Relaxed crystal structures

Fe3Ni (Pm-3n), relaxed in r2SCAN:
{"group": "Pm-3n", "cell": {"a": 4.534}, "sites": [["Fe", "6c", 0.25, 0, 0.5], ["Ni", "2a", 0, 0, 0]]}

Fe3Rh (Pm-3n), relaxed in r2SCAN:
{"group": "Pm-3n", "cell": {"a": 4.668}, "sites": [["Fe", "6c", 0.25, 0, 0.5], ["Rh", "2a", 0, 0, 0]]}
